Relaxed crystal structures

AgCuHgSiSe4 (I-4), relaxed in HSE06:
{"group": "I-4", "cell": {"a": 5.833, "c": 11.435}, "sites": [["Ag", "2a", 0, 0, 0], ["Cu", "2b", 0, 0, 0.5], ["Hg", "2c", 0, 0.5, 0.25], ["Si", "2d", 0, 0.5, 0.75], ["Se", "8g", 0.2054, 0.2652, 0.6276]]}

Ag2MgSiSe4 (I-4), relaxed in HSE06:
{"group": "I-4", "cell": {"a": 6.006, "c": 11.23}, "sites": [["Ag", "2a", 0, 0, 0], ["Ag", "2c", 0, 0.5, 0.25], ["Mg", "2b", 0, 0, 0.5], ["Si", "2d", 0, 0.5, 0.75], ["Se", "8g", 0.2148, 0.2741, 0.6336]]}
